Relaxed structures: R-3m PdCoO2(01-15) on Ia-3 In2O3(100)

5 cells of PdCoO2(01-15) on 1 of In2O3(100), with [5-501] along [001]; the film is strained by +1.9% and +0.0% in the plane and −0.7% along its normal. The learned potential PET-MAD placed the film on the substrate, for up to three pairs of terminations. DFT then relaxed up to 6 Å on each side of the interface, with the rest of the substrate held and the rest of the film rigid, and the same atoms of each slab alone.

The interface (30 Co, 64 In, 156 O and 30 Pd atoms), relaxed in r2SCAN+rVV10:
280
Lattice="10.1503 0 0 0 10.1503 0 0 0 46.08" pbc="T T F"
O 6.409 3.886 6.507
O 8.836 6.259 6.506
In 5.575 2.577 7.715
In 7.619 5.078 7.738
In 9.663 7.572 7.716
In 2.544 0 8.268
O 3.721 1.761 8.409
O 1.368 8.387 8.406
O 8.963 3.626 8.749
O 6.267 6.527 8.746
O 6.556 1.081 8.774
O 8.681 9.07 8.77
O 1.162 1.143 9.254
O 3.92 9.009 9.259
O 6.185 3.774 9.357
O 9.039 6.376 9.354
In 7.704 2.471 10.019
In 7.526 7.684 10.017
In 5.189 0.315 10.121
In 10.041 9.839 10.12
In 2.545 2.448 10.17
In 9.93 4.764 10.202
In 5.3 5.39 10.199
In 2.536 7.704 10.171
O 3.901 3.886 11.034
O 1.177 6.267 11.036
O 9.044 1.218 11.12
O 6.186 8.935 11.12
O 3.561 1.08 11.426
O 1.169 3.529 11.373
O 3.909 6.622 11.374
O 1.516 9.072 11.426
O 6.309 1.545 11.578
O 8.54 3.906 11.553
O 6.691 6.246 11.552
O 8.921 8.608 11.577
In 7.613 0.001 12.337
In 2.538 5.075 12.282
In 4.769 2.532 12.64
In 0.306 7.62 12.641
In 9.796 2.534 12.657
In 5.43 7.617 12.656
In 2.538 0 13
In 7.613 5.076 13.03
O 8.582 1.111 13.848
O 1.201 1.568 13.758
O 6.276 3.507 13.758
O 3.507 3.964 13.848
O 1.568 6.186 13.848
O 8.949 6.643 13.758
O 3.874 8.582 13.758
O 6.643 9.04 13.848
O 3.964 1.201 14.215
O 9.04 3.874 14.215
O 6.186 6.276 14.215
O 1.111 8.949 14.215
In 0 0.34 15.185
In 2.538 2.538 15.185
In 7.613 2.538 15.185
In 5.075 4.735 15.185
In 0 5.415 15.185
In 2.538 7.613 15.185
In 7.613 7.613 15.185
In 5.075 9.81 15.185
O 6.186 1.201 16.154
O 1.111 3.874 16.154
O 3.964 6.276 16.154
O 9.04 8.949 16.154
O 1.568 1.111 16.522
O 6.643 3.964 16.522
O 8.582 6.186 16.522
O 3.507 9.04 16.522
O 8.949 1.568 16.612
O 3.874 3.507 16.612
O 1.201 6.643 16.612
O 6.276 8.582 16.612
In 7.613 0 17.382
In 2.538 5.075 17.382
In 0.34 2.538 17.723
In 5.415 2.538 17.723
In 4.735 7.613 17.723
In 9.81 7.613 17.723
In 2.538 0 18.063
In 7.613 5.075 18.063
O 3.874 1.568 18.833
O 8.949 3.507 18.833
O 6.276 6.643 18.833
O 1.201 8.582 18.833
O 6.643 1.111 18.923
O 1.568 3.964 18.923
O 3.507 6.186 18.923
O 8.582 9.04 18.923
O 1.111 1.201 19.29
O 6.186 3.874 19.29
O 9.04 6.276 19.29
O 3.964 8.949 19.29
In 5.075 0.34 20.26
In 2.538 2.538 20.26
In 7.613 2.538 20.26
In 0 4.735 20.26
In 5.075 5.415 20.26
In 2.538 7.613 20.26
In 7.613 7.613 20.26
In 0 9.81 20.26
O 9.04 1.201 21.23
O 3.964 3.874 21.23
O 1.111 6.276 21.23
O 6.186 8.949 21.23
O 3.507 1.111 21.597
O 8.582 3.964 21.597
O 6.643 6.186 21.597
O 1.568 9.04 21.597
O 6.276 1.568 21.687
O 1.201 3.507 21.687
O 3.874 6.643 21.687
O 8.949 8.582 21.687
In 7.639 0.036 22.445
In 2.532 5.07 22.488
In 4.74 2.552 22.761
In 0.32 7.615 22.751
In 5.415 7.617 22.779
In 9.865 2.56 22.909
In 2.504 0.05 23.123
In 7.678 5.122 23.118
O 6.339 3.562 23.799
O 3.845 8.623 23.801
O 3.576 3.943 23.931
O 1.452 6.215 23.922
O 6.658 9.074 23.945
O 8.962 6.723 24.045
O 8.618 1.124 24.099
O 1.268 1.555 24.142
O 4.029 1.135 24.298
O 1.004 8.991 24.329
O 8.975 3.905 24.392
O 6.322 6.332 24.379
In 5.143 4.822 25.202
In 2.416 7.69 25.162
In 7.397 2.499 25.26
In 7.696 7.804 25.32
In 5.095 9.748 25.273
In 10.125 5.444 25.376
In 0.041 0.311 25.486
In 2.916 2.494 25.476
O 1.373 3.946 25.741
O 3.8 6.303 25.722
O 4.92 3.061 26.198
O 6.268 0.985 26.333
O 3.553 8.967 26.526
O 8.885 9.146 26.461
O 6.28 8.412 26.699
O 1.369 6.624 26.783
O 8.425 2.385 27.081
In 2.741 5.034 27.202
O 0.795 0.983 27.331
In 0.293 3.062 27.404
In 4.678 7.393 27.443
O 2.614 2.98 27.628
In 7.581 0.15 27.664
O 4.866 5.287 27.668
Pd 5.44 1.982 28.049
Pd 9.581 5.581 28.079
Pd 3.252 9.995 28.235
Pd 7.639 3.8 28.377
Pd 1.298 7.862 28.374
O 8.957 0.68 29.325
O 7.067 8.918 29.343
Co 0.716 0.903 29.411
O 0.854 2.783 29.446
O 2.918 4.88 29.373
Co 2.754 2.964 29.468
O 4.648 3.111 29.531
Co 4.832 5.037 29.477
O 5.017 6.937 29.496
Co 6.901 7.037 29.538
O 2.59 1.071 29.617
O 6.729 5.135 29.588
O 8.767 7.101 29.588
Co 8.928 8.979 29.578
O 0.629 9.171 29.653
Pd 5.815 10.114 30.395
Pd 7.825 1.912 30.458
Pd 9.852 3.967 30.518
Pd 1.746 6.034 30.477
Pd 3.789 8.098 30.523
O 0.819 0.831 31.322
O 2.887 2.869 31.351
Co 4.774 2.988 31.441
O 4.918 4.87 31.362
O 6.96 6.914 31.37
O 8.977 8.927 31.402
Co 2.721 0.981 31.467
O 4.622 1.102 31.545
Co 6.807 5.014 31.469
Co 8.846 7.039 31.485
Co 0.717 9.092 31.502
O 6.67 3.124 31.562
O 8.693 5.164 31.59
O 0.578 7.196 31.596
O 2.587 9.25 31.593
Pd 5.769 8.109 32.448
Pd 9.816 1.998 32.455
Pd 1.719 4.039 32.464
Pd 3.745 6.053 32.47
Pd 7.791 10.122 32.466
O 2.845 0.873 33.349
O 4.871 2.897 33.327
O 6.903 4.92 33.349
Co 4.736 1.005 33.445
O 8.938 6.951 33.362
O 0.819 8.986 33.372
Co 6.765 3.03 33.451
Co 8.797 5.059 33.464
Co 0.681 7.091 33.468
Co 2.708 9.13 33.465
O 6.624 1.143 33.568
O 8.655 3.169 33.572
O 0.538 5.203 33.572
O 2.57 7.235 33.571
O 4.599 9.268 33.566
Pd 9.787 0.015 34.456
Pd 1.667 2.045 34.456
Pd 3.697 4.075 34.456
Pd 5.727 6.105 34.456
Pd 7.757 8.135 34.456
O 4.84 0.9 35.333
O 6.87 2.931 35.333
O 8.9 4.961 35.333
O 0.78 6.991 35.333
O 2.81 9.021 35.333
Co 6.733 1.036 35.456
Co 8.763 3.067 35.456
Co 0.642 5.097 35.456
Co 2.672 7.127 35.456
Co 4.703 9.157 35.456
O 8.614 1.185 35.566
O 0.494 3.216 35.566
O 2.524 5.246 35.566
O 4.554 7.276 35.566
O 6.585 9.306 35.566
Pd 1.636 0.048 36.429
Pd 3.666 2.078 36.429
Pd 5.696 4.108 36.429
Pd 7.726 6.138 36.429
Pd 9.756 8.168 36.429
O 6.834 0.937 37.348
O 8.864 2.967 37.348
O 0.744 4.998 37.348
O 2.774 7.028 37.348
O 4.804 9.058 37.348
Co 8.726 1.075 37.469
O 0.461 1.222 37.533
Co 0.606 3.105 37.469
O 2.491 3.252 37.533
Co 2.636 5.135 37.469
O 4.521 5.282 37.533
Co 4.666 7.165 37.469
O 6.551 7.312 37.533
Co 6.697 9.195 37.469
O 8.582 9.342 37.533
Pd 3.588 0.125 38.393
Pd 5.618 2.155 38.393
Pd 7.648 4.185 38.393
Pd 9.678 6.215 38.393
Pd 1.558 8.245 38.393
O 8.917 0.89 39.318
Co 0.648 1.038 39.34
O 0.797 2.92 39.318
Co 2.678 3.068 39.34
O 2.826 4.95 39.318
Co 4.708 5.098 39.34
O 4.857 6.98 39.318
Co 6.738 7.128 39.34
O 6.887 9.01 39.318
Co 8.769 9.158 39.34
O 2.48 1.236 39.545
O 4.51 3.266 39.545
O 6.54 5.296 39.545
O 8.57 7.326 39.545
O 0.45 9.356 39.545

The strained slab of R-3m PdCoO2(01-15) alone (30 Co, 60 O and 30 Pd atoms), relaxed in r2SCAN+rVV10:
120
Lattice="10.1503 0 0 0 10.1503 0 0 0 24" pbc="T T F"
Pd 5.937 1.855 6.551
Pd 7.967 3.885 6.551
Pd 9.997 5.916 6.551
Pd 1.877 7.946 6.551
Pd 3.907 9.976 6.551
O 9.015 0.805 7.248
O 0.895 2.835 7.248
O 2.925 4.865 7.248
O 4.955 6.895 7.248
O 6.985 8.925 7.248
Co 0.701 0.999 7.428
Co 2.731 3.029 7.428
Co 4.761 5.059 7.428
Co 6.791 7.089 7.428
Co 8.821 9.119 7.428
O 2.615 1.115 7.458
O 4.645 3.145 7.458
O 6.675 5.175 7.458
O 8.705 7.205 7.458
O 0.585 9.235 7.458
Pd 7.894 1.927 8.412
Pd 9.924 3.957 8.412
Pd 1.804 5.987 8.412
Pd 3.834 8.017 8.412
Pd 5.864 10.047 8.412
O 0.874 0.826 9.255
O 2.903 2.857 9.255
O 4.934 4.886 9.255
O 6.963 6.917 9.255
O 8.994 8.947 9.255
Co 2.761 0.969 9.353
Co 4.791 2.999 9.353
Co 6.822 5.029 9.353
Co 8.851 7.059 9.353
Co 0.731 9.089 9.353
O 4.656 1.104 9.474
O 6.686 3.134 9.474
O 8.716 5.164 9.474
O 0.596 7.194 9.474
O 2.626 9.224 9.473
Pd 9.854 1.996 10.368
Pd 1.734 4.026 10.368
Pd 3.764 6.056 10.368
Pd 5.794 8.086 10.368
Pd 7.824 10.116 10.368
O 2.869 0.861 11.238
O 4.899 2.892 11.238
O 6.929 4.921 11.238
O 8.959 6.952 11.238
O 0.839 8.982 11.238
Co 4.759 1.001 11.353
Co 6.79 3.03 11.353
Co 8.82 5.061 11.353
Co 0.699 7.091 11.353
Co 2.729 9.121 11.353
O 6.651 1.139 11.468
O 8.681 3.169 11.468
O 0.561 5.199 11.468
O 2.591 7.229 11.468
O 4.621 9.259 11.468
Pd 9.814 0.007 12.354
Pd 1.694 2.037 12.354
Pd 3.724 4.067 12.354
Pd 5.754 6.097 12.354
Pd 7.784 8.127 12.354
O 4.867 0.893 13.231
O 6.898 2.923 13.231
O 8.928 4.953 13.231
O 0.807 6.983 13.231
O 2.837 9.013 13.231
Co 6.76 1.029 13.354
Co 8.79 3.059 13.354
Co 0.67 5.089 13.354
Co 2.7 7.119 13.354
Co 4.73 9.149 13.354
O 8.642 1.178 13.465
O 0.522 3.208 13.465
O 2.552 5.238 13.465
O 4.582 7.268 13.465
O 6.612 9.298 13.465
Pd 1.663 0.04 14.327
Pd 3.693 2.07 14.327
Pd 5.723 4.1 14.327
Pd 7.753 6.13 14.327
Pd 9.783 8.16 14.327
O 6.862 0.93 15.247
O 8.892 2.96 15.247
O 0.772 4.99 15.247
O 2.802 7.02 15.247
O 4.832 9.05 15.247
Co 8.754 1.068 15.368
O 0.488 1.214 15.431
Co 0.634 3.098 15.368
O 2.519 3.244 15.431
Co 2.664 5.128 15.368
O 4.549 5.274 15.431
Co 4.694 7.158 15.368
O 6.579 7.305 15.431
Co 6.724 9.188 15.368
O 8.609 9.335 15.431
Pd 3.615 0.117 16.291
Pd 5.645 2.147 16.291
Pd 7.676 4.177 16.291
Pd 9.706 6.207 16.291
Pd 1.585 8.238 16.291
O 8.944 0.882 17.216
Co 0.676 1.03 17.238
O 0.824 2.912 17.216
Co 2.706 3.06 17.238
O 2.854 4.943 17.216
Co 4.736 5.09 17.238
O 4.884 6.973 17.216
Co 6.766 7.12 17.238
O 6.914 9.003 17.216
Co 8.796 9.15 17.238
O 2.507 1.228 17.444
O 4.537 3.258 17.444
O 6.567 5.288 17.444
O 8.597 7.318 17.444
O 0.477 9.348 17.444

The interface (30 Co, 64 In, 156 O and 30 Pd atoms), relaxed in r2SCAN+rVV10:
280
Lattice="10.1503 0 0 0 10.1503 0 0 0 46.08" pbc="T T F"
O 9.063 6.175 6.525
In 9.81 7.582 7.734
In 8.007 5.124 7.943
In 4.911 7.549 8.052
O 1.586 8.314 8.177
In 2.464 0.05 8.266
O 6.762 7.004 8.286
O 3.758 1.6 8.63
O 9.254 3.575 8.74
O 6.848 0.972 8.825
O 3.711 6.112 8.831
O 8.887 9.05 8.822
O 6.502 4.15 9.014
O 4.015 9.008 9.132
O 1.096 1.173 9.275
O 9.12 6.37 9.404
In 7.719 2.528 9.851
In 5.231 0.528 9.966
In 2.558 7.486 10.079
In 7.685 7.775 10.129
In 2.567 2.405 10.196
In 5.186 5.231 10.165
In 10.044 4.728 10.277
In 10.078 9.917 10.25
O 6.163 8.992 11.047
O 9.011 1.278 11.139
O 3.969 3.799 11.068
O 1.167 6.225 11.087
O 1.588 8.976 11.331
O 3.58 1.018 11.447
O 1.238 3.496 11.44
O 6.661 6.248 11.384
O 6.303 1.668 11.507
O 8.538 3.937 11.51
O 3.912 6.586 11.532
O 8.939 8.676 11.664
In 7.537 0.091 12.31
In 2.576 5.068 12.319
In 0.34 7.61 12.648
In 5.429 7.638 12.616
In 4.767 2.494 12.667
In 9.784 2.545 12.665
In 7.593 5.089 12.983
In 2.547 10.12 12.972
O 1.201 1.568 13.746
O 6.276 3.507 13.746
O 8.949 6.643 13.746
O 3.874 8.582 13.746
O 8.582 1.111 13.836
O 3.507 3.964 13.836
O 1.568 6.186 13.836
O 6.643 9.04 13.836
O 3.964 1.201 14.203
O 9.04 3.874 14.203
O 6.186 6.276 14.203
O 1.111 8.949 14.203
In 0 0.34 15.173
In 2.538 2.538 15.173
In 7.613 2.538 15.173
In 5.075 4.735 15.173
In 0 5.415 15.173
In 2.538 7.613 15.173
In 7.613 7.613 15.173
In 5.075 9.81 15.173
O 6.186 1.201 16.142
O 1.111 3.874 16.142
O 3.964 6.276 16.142
O 9.04 8.949 16.142
O 1.568 1.111 16.509
O 6.643 3.964 16.509
O 8.582 6.186 16.509
O 3.507 9.04 16.509
O 8.949 1.568 16.599
O 3.874 3.507 16.599
O 1.201 6.643 16.599
O 6.276 8.582 16.599
In 7.613 0 17.37
In 2.538 5.075 17.37
In 0.34 2.538 17.71
In 5.415 2.538 17.71
In 4.735 7.613 17.71
In 9.81 7.613 17.71
In 2.538 0 18.05
In 7.613 5.075 18.05
O 3.874 1.568 18.821
O 8.949 3.507 18.821
O 6.276 6.643 18.821
O 1.201 8.582 18.821
O 6.643 1.111 18.911
O 1.568 3.964 18.911
O 3.507 6.186 18.911
O 8.582 9.04 18.911
O 1.111 1.201 19.278
O 6.186 3.874 19.278
O 9.04 6.276 19.278
O 3.964 8.949 19.278
In 5.075 0.34 20.248
In 2.538 2.538 20.248
In 7.613 2.538 20.248
In 0 4.735 20.248
In 5.075 5.415 20.248
In 2.538 7.613 20.248
In 7.613 7.613 20.248
In 0 9.81 20.248
O 9.04 1.201 21.217
O 3.964 3.874 21.217
O 1.111 6.276 21.217
O 6.186 8.949 21.217
O 3.507 1.111 21.584
O 8.582 3.964 21.584
O 6.643 6.186 21.584
O 1.568 9.04 21.584
O 6.276 1.568 21.675
O 1.201 3.507 21.675
O 3.874 6.643 21.675
O 8.949 8.582 21.675
In 2.581 5.051 22.444
In 7.595 0.018 22.462
In 0.345 7.628 22.726
In 4.751 2.511 22.805
In 9.805 2.542 22.805
In 5.378 7.626 22.794
In 7.567 5.042 23.129
In 2.575 10.09 23.113
O 1.214 1.507 23.802
O 1.636 6.273 23.864
O 8.916 6.665 23.924
O 6.533 9.091 23.928
O 8.552 1.17 24.043
O 6.283 3.465 23.974
O 3.604 3.95 23.976
O 3.811 8.486 24.001
O 6.202 6.257 24.333
O 1.036 8.96 24.27
O 4.039 1.056 24.361
O 9 3.904 24.413
In 0.091 5.48 25.081
In 2.611 2.353 25.213
In 7.57 7.744 25.188
In 10.116 0.293 25.297
In 7.506 2.504 25.42
In 5.146 4.742 25.425
In 2.334 7.702 25.397
In 4.902 9.576 25.591
O 1.372 3.988 25.752
O 8.912 9.026 26.176
O 6.124 1.027 26.47
O 1.323 1.157 26.614
O 1.051 6.544 26.57
O 3.742 3.353 26.681
O 4.365 6.167 26.735
O 6.298 8.406 26.671
O 6.592 3.902 26.807
O 3.213 8.882 26.795
O 8.79 1.839 26.949
In 0.352 3.005 27.182
In 2.582 5.209 27.257
In 7.548 9.853 27.528
In 5.15 2.381 27.797
O 6.801 6.152 28.549
O 8.795 4.059 28.608
O 1.232 4.433 28.613
O 2.76 0.163 28.749
Co 6.932 4.3 28.705
Co 4.927 6.359 28.676
O 4.795 8.203 28.729
Co 2.985 8.478 28.676
Co 0.927 0.221 28.805
O 1.096 8.535 28.816
O 9.032 0.268 28.95
Co 8.843 2.156 28.896
O 5.041 4.401 28.907
O 3.06 6.535 28.873
O 0.603 2.012 29.009
O 6.976 2.348 28.971
Pd 9.874 5.258 29.785
Pd 7.868 7.245 29.783
Pd 5.902 9.312 29.838
Pd 3.89 1.209 29.885
Pd 1.863 3.124 30.018
O 6.856 4.199 30.633
O 4.828 6.224 30.603
O 2.777 8.234 30.611
O 0.734 0.057 30.651
O 8.813 2.112 30.747
Co 2.921 6.359 30.721
Co 0.894 8.345 30.693
Co 8.982 0.203 30.803
Co 6.95 2.291 30.824
Co 4.969 4.343 30.765
O 1.006 6.452 30.846
O 7.089 0.379 30.918
O 5.083 2.447 30.92
O 3.08 4.446 30.896
O 9.117 8.457 30.867
Pd 1.906 1.229 31.809
Pd 9.983 3.29 31.845
Pd 8.007 5.339 31.761
Pd 5.97 7.35 31.771
Pd 3.92 9.367 31.798
O 2.809 6.233 32.631
O 0.778 8.251 32.625
O 8.892 0.118 32.675
O 6.856 2.162 32.692
O 4.838 4.207 32.664
Co 0.916 6.366 32.745
Co 6.998 0.266 32.784
Co 4.969 2.314 32.783
Co 2.95 4.346 32.766
Co 9.04 8.379 32.757
O 5.101 0.406 32.896
O 3.076 2.441 32.893
O 1.047 4.473 32.893
O 9.177 6.496 32.882
O 7.139 8.519 32.891
Pd 10.065 1.302 33.771
Pd 8.035 3.332 33.771
Pd 6.005 5.362 33.771
Pd 3.975 7.392 33.771
Pd 1.945 9.422 33.771
O 6.892 0.161 34.655
O 4.862 2.191 34.655
O 2.832 4.221 34.655
O 0.802 6.251 34.655
O 8.922 8.281 34.655
Co 4.999 0.3 34.768
Co 2.969 2.33 34.768
Co 0.939 4.36 34.768
Co 9.059 6.39 34.768
Co 7.029 8.42 34.768
O 3.111 0.441 34.892
O 1.081 2.471 34.892
O 9.201 4.501 34.892
O 7.171 6.531 34.892
O 5.141 8.562 34.892
Pd 8.068 1.332 35.756
Pd 6.038 3.362 35.756
Pd 4.008 5.392 35.756
Pd 1.977 7.422 35.756
Pd 10.098 9.452 35.756
O 4.9 0.197 36.649
O 2.87 2.227 36.649
O 0.84 4.257 36.649
O 8.96 6.287 36.649
O 6.93 8.317 36.649
Co 3.006 0.334 36.775
Co 0.976 2.364 36.775
Co 9.096 4.394 36.775
Co 7.066 6.424 36.775
Co 5.036 8.454 36.775
O 1.115 0.472 36.879
O 9.235 2.502 36.879
O 7.205 4.532 36.879
O 5.175 6.562 36.879
O 3.145 8.592 36.879
Pd 6.112 1.408 37.717
Pd 4.082 3.438 37.717
Pd 2.052 5.468 37.717
Pd 0.022 7.498 37.717
Pd 8.143 9.528 37.717
O 2.858 0.185 38.67
Co 0.944 0.301 38.713
O 0.828 2.215 38.67
Co 9.064 2.332 38.713
O 8.948 4.245 38.67
Co 7.034 4.362 38.713
O 6.918 6.275 38.67
Co 5.004 6.392 38.713
O 4.888 8.305 38.67
Co 2.974 8.422 38.713
O 9.259 0.498 38.906
O 7.229 2.528 38.906
O 5.199 4.558 38.906
O 3.169 6.588 38.906
O 1.139 8.618 38.906
Pd 4.149 1.472 39.567
Pd 2.119 3.502 39.567
Pd 0.089 5.532 39.567
Pd 8.209 7.562 39.567
Pd 6.179 9.592 39.567

The strained slab of R-3m PdCoO2(01-15) alone (30 Co, 60 O and 30 Pd atoms), relaxed in r2SCAN+rVV10:
120
Lattice="10.1503 0 0 0 10.1503 0 0 0 24" pbc="T T F"
O 2.736 0.068 6.577
O 0.707 2.099 6.576
O 8.827 4.128 6.576
O 6.796 6.159 6.576
O 4.767 8.189 6.576
Co 0.899 0.262 6.761
O 9.16 0.402 6.785
Co 9.02 2.291 6.761
O 7.13 2.432 6.785
Co 6.99 4.322 6.76
O 5.1 4.462 6.785
Co 4.959 6.352 6.761
O 3.07 6.492 6.785
Co 2.93 8.381 6.761
O 1.04 8.523 6.785
Pd 3.855 1.187 7.71
Pd 1.826 3.218 7.71
Pd 9.946 5.247 7.71
Pd 7.916 7.278 7.71
Pd 5.886 9.308 7.71
O 0.738 0.099 8.573
Co 8.999 0.24 8.637
O 8.858 2.129 8.574
Co 6.969 2.27 8.637
O 6.828 4.16 8.573
Co 4.939 4.3 8.637
O 4.798 6.189 8.573
Co 2.909 6.331 8.637
O 2.768 8.22 8.573
Co 0.878 8.361 8.637
O 7.104 0.375 8.76
O 5.074 2.405 8.76
O 3.044 4.436 8.76
O 1.013 6.465 8.76
O 9.134 8.495 8.76
Pd 1.906 1.267 9.671
Pd 10.026 3.297 9.671
Pd 7.996 5.327 9.671
Pd 5.966 7.357 9.67
Pd 3.936 9.387 9.67
O 8.889 0.13 10.539
O 6.859 2.16 10.539
O 4.829 4.19 10.539
O 2.799 6.22 10.539
O 0.769 8.25 10.539
Co 7.003 0.274 10.639
Co 4.974 2.305 10.639
Co 2.943 4.334 10.639
Co 0.913 6.365 10.639
Co 9.034 8.395 10.639
O 5.109 0.41 10.762
O 3.079 2.44 10.762
O 1.048 4.47 10.762
O 9.169 6.5 10.762
O 7.139 8.53 10.762
Pd 10.063 1.302 11.644
Pd 8.033 3.332 11.644
Pd 6.003 5.362 11.644
Pd 3.973 7.392 11.644
Pd 1.943 9.422 11.644
O 6.89 0.16 12.528
O 4.86 2.19 12.528
O 2.83 4.22 12.528
O 0.8 6.25 12.528
O 8.92 8.28 12.528
Co 4.997 0.3 12.641
Co 2.967 2.33 12.641
Co 0.937 4.36 12.641
Co 9.057 6.39 12.641
Co 7.027 8.42 12.641
O 3.109 0.441 12.765
O 1.079 2.471 12.765
O 9.199 4.501 12.765
O 7.169 6.531 12.765
O 5.139 8.561 12.765
Pd 8.065 1.332 13.629
Pd 6.035 3.362 13.629
Pd 4.005 5.392 13.629
Pd 1.975 7.422 13.629
Pd 10.095 9.452 13.629
O 4.897 0.196 14.522
O 2.867 2.226 14.522
O 0.837 4.256 14.522
O 8.957 6.287 14.522
O 6.927 8.317 14.522
Co 3.004 0.334 14.648
Co 0.974 2.364 14.648
Co 9.094 4.394 14.648
Co 7.064 6.424 14.648
Co 5.034 8.454 14.648
O 1.112 0.472 14.752
O 9.232 2.502 14.752
O 7.202 4.532 14.752
O 5.172 6.562 14.752
O 3.142 8.592 14.752
Pd 6.11 1.407 15.59
Pd 4.08 3.438 15.59
Pd 2.05 5.468 15.59
Pd 0.02 7.498 15.59
Pd 8.14 9.528 15.59
O 2.856 0.184 16.543
O 0.826 2.214 16.543
O 8.946 4.244 16.543
O 6.916 6.274 16.543
O 4.886 8.304 16.543
Co 0.942 0.301 16.586
Co 9.062 2.331 16.586
Co 7.032 4.361 16.586
Co 5.002 6.391 16.586
Co 2.972 8.421 16.586
O 9.257 0.498 16.779
O 7.227 2.528 16.779
O 5.197 4.558 16.779
O 3.167 6.588 16.779
O 1.137 8.618 16.779
Pd 4.146 1.472 17.44
Pd 2.116 3.502 17.44
Pd 0.086 5.532 17.44
Pd 8.207 7.562 17.44
Pd 6.177 9.592 17.44
